Relaxed surfaces of Os3Sn7 (Im-3m)

Miller indices refer to the conventional cell with roughly a = 9.4 Å. A slab's termination, or an adsorbate's site, needn't be the most stable one. Unless it was free, the lattice is the bulk crystal's, which may come from another functional.

A (111) slab (24 Os and 56 Sn atoms), relaxed in r2SCAN:
80
Lattice="13.3355 0 0 6.6678 11.5489 0 0 0 25.0674" pbc="T T F"
Sn 0 0 7.245
Sn 13.336 5.427 7.998
Sn 11.367 8.836 7.998
Sn 15.304 8.836 7.998
Os 2.377 1.372 8.138
Os 10.959 1.372 8.138
Os 6.668 8.805 8.138
Sn 4.922 0.777 8.461
Sn 8.413 0.777 8.461
Sn 3.134 3.874 8.461
Sn 10.201 3.874 8.461
Sn 4.88 6.897 8.461
Sn 8.456 6.897 8.461
Sn 13.336 2.531 8.867
Sn 8.86 10.283 8.867
Sn 17.811 10.283 8.867
Os 11.077 6.395 9.037
Os 15.594 6.395 9.037
Os 13.336 10.307 9.037
Sn 6.668 3.85 9.809
Sn 13.336 7.699 9.867
Os 6.668 1.204 10.628
Os 4.377 5.172 10.628
Os 8.959 5.172 10.628
Sn 2.148 1.24 10.741
Sn 11.187 1.24 10.741
Sn 6.668 9.068 10.741
Sn 11.678 4.808 11.189
Sn 14.993 4.808 11.189
Sn 10.003 7.709 11.189
Sn 16.668 7.709 11.189
Sn 11.661 10.581 11.189
Sn 15.01 10.581 11.189
Sn 4.561 2.633 11.66
Sn 8.775 2.633 11.66
Os 13.336 2.649 11.655
Sn 6.668 6.283 11.66
Os 8.961 10.225 11.655
Os 17.71 10.225 11.655
Sn 0 0 12.381
Sn 13.336 7.699 12.686
Sn 6.668 1.417 13.408
Sn 4.561 5.066 13.408
Sn 8.775 5.066 13.408
Os 13.336 5.051 13.413
Os 11.042 9.024 13.413
Os 15.629 9.024 13.413
Sn 11.678 2.891 13.878
Sn 14.993 2.891 13.878
Sn 8.343 8.668 13.878
Sn 18.328 8.668 13.878
Sn 10.001 11.539 13.878
Sn 16.67 11.539 13.878
Sn 11.187 6.459 14.326
Sn 15.484 6.459 14.326
Sn 13.336 10.18 14.326
Os 4.377 2.527 14.439
Os 8.959 2.527 14.439
Os 6.668 6.495 14.439
Sn 0 0 15.2
Sn 6.668 3.85 15.258
Os 2.259 1.304 16.03
Os 11.077 1.304 16.03
Os 6.668 8.941 16.03
Sn 13.336 5.168 16.2
Sn 11.143 8.965 16.2
Sn 15.528 8.965 16.2
Sn 4.88 0.802 16.607
Sn 8.456 0.802 16.607
Sn 3.134 3.825 16.607
Sn 10.201 3.825 16.607
Sn 4.922 6.922 16.607
Sn 8.413 6.922 16.607
Os 10.959 6.327 16.929
Os 15.712 6.327 16.929
Os 13.336 10.444 16.929
Sn 13.336 2.273 17.069
Sn 8.636 10.413 17.069
Sn 18.035 10.413 17.069
Sn 13.336 7.699 17.823

A (211) slab (18 Os and 42 Sn atoms), relaxed in r2SCAN:
60
Lattice="8.1663 0 0 0 13.3355 0 0 0 25.9289" pbc="T T F"
Sn 3.196 13.199 7.303
Sn 1.244 3.063 7.371
Sn 4.222 8.376 8.148
Sn 4.236 4.789 8.213
Sn 6.295 1.897 8.417
Os 6.144 6.612 8.522
Sn 0.854 6.659 8.514
Sn 6.217 11.299 8.507
Os 3.599 2.151 8.555
Os 3.57 10.958 8.673
Os 1.912 4.331 9.705
Sn 7.322 8.818 9.697
Os 1.987 8.999 9.7
Sn 7.298 4.469 9.761
Sn 1.203 11.624 9.765
Sn 4.523 13.285 9.89
Os 7.259 13.281 9.947
Sn 1.382 1.572 10.088
Sn 4.079 3.301 11.041
Sn 2.602 6.652 10.983
Sn 5.535 6.666 11.088
Sn 4.116 10.007 11.119
Sn 6.769 1.686 12.032
Sn 6.815 11.643 12.057
Sn 0.92 8.841 12.229
Os 0.794 0 12.276
Os 6.323 4.371 12.347
Sn 0.909 4.492 12.254
Os 6.332 8.957 12.318
Sn 3.501 13.331 12.5
Sn 7.387 6.672 13.429
Os 4.565 2.297 13.582
Os 4.557 11.046 13.611
Sn 1.813 2.176 13.675
Os 1.928 6.668 13.653
Sn 1.802 11.162 13.7
Sn 4.119 4.982 13.897
Sn 4.074 8.361 13.872
Sn 5.353 0.002 14.841
Sn 6.773 9.996 14.81
Sn 0.12 0.016 14.946
Sn 6.809 3.367 14.888
Sn 1.34 5.095 15.841
Os 3.63 6.722 15.982
Sn 6.366 6.718 16.038
Sn 3.59 2.199 16.168
Os 0.81 2.337 16.224
Sn 1.519 8.379 16.164
Os 0.735 11.004 16.229
Sn 3.567 11.185 16.232
Os 7.319 9.045 17.256
Sn 1.868 0.009 17.415
Os 4.744 0.055 17.407
Os 7.29 4.517 17.374
Sn 4.672 8.704 17.422
Sn 4.593 4.77 17.512
Sn 6.652 1.879 17.716
Sn 6.667 11.627 17.781
Sn 1.478 3.605 18.558
Sn 7.693 6.804 18.626

A (110) slab (24 Os and 56 Sn atoms), relaxed in r2SCAN:
80
Lattice="9.4297 0 0 0 13.3355 0 0 0 27.7155" pbc="T T F"
Sn 7.072 3.334 7.36
Sn 7.072 10.002 7.36
Sn 3.361 0 8.273
Sn 1.354 6.668 8.273
Sn 6.351 0 8.373
Os 4.93 2.322 8.365
Os 9.215 4.346 8.365
Sn 7.794 6.668 8.373
Os 9.215 8.989 8.365
Os 4.93 11.014 8.365
Sn 0.105 1.792 9.014
Sn 4.61 4.875 9.014
Sn 4.61 8.46 9.014
Sn 0.105 11.543 9.014
Os 1.516 0 10.478
Os 8.011 0 10.506
Sn 3.23 2.147 10.495
Sn 1.484 4.52 10.495
Os 3.198 6.668 10.478
Os 6.133 6.668 10.506
Sn 1.484 8.815 10.495
Sn 3.23 11.188 10.495
Sn 6.286 2.103 10.632
Sn 7.858 4.565 10.632
Sn 7.858 8.77 10.632
Sn 6.286 11.233 10.632
Sn 0.035 1.641 12.201
Sn 4.679 5.027 12.201
Sn 4.679 8.309 12.201
Sn 0.035 11.695 12.201
Sn 3.215 0 12.638
Sn 1.5 6.668 12.638
Sn 6.257 0 12.751
Os 4.708 2.292 12.838
Os 0.007 4.376 12.838
Sn 7.888 6.668 12.751
Os 0.007 8.96 12.838
Os 4.708 11.043 12.838
Sn 2.357 3.334 13.833
Sn 2.357 10.002 13.833
Sn 7.072 3.334 13.883
Sn 7.072 10.002 13.883
Os 9.423 2.292 14.878
Os 4.721 4.376 14.878
Os 4.721 8.96 14.878
Os 9.423 11.043 14.878
Sn 1.542 0 14.965
Sn 3.173 6.668 14.965
Sn 7.93 0 15.077
Sn 6.215 6.668 15.077
Sn 4.75 1.641 15.514
Sn 9.394 5.027 15.514
Sn 9.394 8.309 15.514
Sn 4.75 11.695 15.514
Sn 1.572 2.103 17.083
Sn 3.143 4.565 17.083
Sn 3.143 8.77 17.083
Sn 1.572 11.233 17.083
Os 3.296 0 17.21
Os 6.231 0 17.237
Sn 7.945 2.147 17.221
Sn 6.199 4.52 17.221
Os 1.418 6.668 17.21
Os 7.913 6.668 17.237
Sn 6.199 8.815 17.221
Sn 7.945 11.188 17.221
Sn 4.82 1.792 18.701
Sn 9.325 4.875 18.701
Sn 9.325 8.46 18.701
Sn 4.82 11.543 18.701
Sn 1.636 0 19.342
Sn 3.079 6.668 19.342
Sn 8.076 0 19.443
Os 0.215 2.322 19.351
Os 4.5 4.346 19.351
Sn 6.069 6.668 19.443
Os 4.5 8.989 19.351
Os 0.215 11.014 19.351
Sn 2.357 3.334 20.355
Sn 2.357 10.002 20.355

A (321) slab (30 Os and 70 Sn atoms), relaxed in r2SCAN:
100
Lattice="8.1663 0 0 -2.7221 20.3704 0 0 0 27.14" pbc="T T F"
Sn 1.547 0.741 7.293
Sn 3.783 19.411 7.313
Sn 0.461 5.637 7.394
Os 1.027 19.592 7.38
Sn 6.708 8.776 7.983
Sn 4.013 14.236 8.109
Sn 3.506 3.585 8.195
Os 4.528 16.786 8.215
Sn 1.866 17.168 8.169
Os 0.876 3.184 8.329
Sn 3.584 7.494 8.816
Sn 4.771 0.977 9.015
Os 7.514 1.125 9.014
Os 0.885 7.685 9.002
Sn 1.496 10.337 9.106
Sn -1.413 15.826 9.23
Sn 6.74 3.699 9.662
Sn 6.255 12.07 9.744
Os 3.392 12.205 9.655
Sn 5.373 18.893 9.777
Sn 0.136 19.015 9.802
Sn 1.836 5.296 9.934
Os 4.559 5.286 9.941
Sn 1.339 13.818 9.953
Sn 6.811 6.853 10.409
Os -0.847 9.618 10.519
Sn 1.449 1.809 10.566
Sn 4.514 9.76 10.573
Os 0.836 16.443 10.596
Sn 3.564 16.573 10.681
Sn 6.394 0.425 11.446
Os -0.912 14.118 11.354
Sn 4.534 13.946 11.474
Os 3.654 0.567 11.563
Sn 1.337 8.34 11.657
Sn 4.148 3.272 11.756
Sn -0.164 11.627 12.247
Sn 1.845 18.455 12.243
Os 6.301 4.869 12.272
Sn 4.096 6.555 12.342
Sn 2.735 11.611 12.281
Sn -1.35 16.717 12.299
Os 4.61 18.425 12.395
Sn 0.848 4.817 12.521
Sn 1.289 14.939 12.904
Sn -1.318 19.999 12.962
Os 3.568 9.132 13.131
Sn 6.316 9.267 13.058
Os 1.927 2.371 13.164
Sn 7.301 2.477 13.24
Sn 6.309 13.529 13.9
Os 1.876 6.873 14.009
Os 3.517 13.635 13.975
Sn -0.872 6.738 14.082
Sn 4.156 1.066 14.236
Sn 4.04 16.376 14.178
Sn 4.596 11.189 14.619
Os -1.888 17.95 14.745
Sn 1.349 9.451 14.798
Sn 4.073 19.658 14.841
Sn 2.709 4.395 14.859
Sn 5.608 4.379 14.893
Os -0.857 11.137 14.868
Sn 0.877 17.921 14.897
Sn 1.297 12.733 15.384
Sn 4.107 7.665 15.483
Os 1.791 15.438 15.577
Sn 0.91 2.059 15.665
Sn -0.95 15.58 15.694
Os 6.357 1.888 15.786
Sn -0.842 19.803 16.459
Os 1.886 19.933 16.544
Sn 0.93 6.245 16.567
Os 6.291 6.388 16.621
Sn 3.995 14.196 16.573
Sn 6.799 9.153 16.731
Sn 4.105 2.187 17.187
Os 0.885 10.719 17.199
Sn 3.608 10.709 17.206
Sn 2.587 17.361 17.338
Sn 7.356 3.935 17.396
Sn 5.515 17.483 17.363
Os 2.052 3.801 17.485
Sn -1.296 12.306 17.478
Sn 6.857 0.179 17.91
Sn 3.948 5.668 18.034
Os 4.559 8.32 18.138
Os 6.097 14.88 18.126
Sn 0.673 15.029 18.125
Sn 1.861 8.512 18.324
Os 4.569 12.821 18.811
Sn 1.938 12.421 18.945
Os -1.806 19.589 18.925
Sn 1.432 1.77 19.031
Sn 0.857 19.208 18.971
Sn 6.902 7.23 19.157
Sn 4.983 10.368 19.746
Sn 3.897 15.264 19.847
Os 1.695 16.783 19.76
Sn -1.061 16.965 19.827
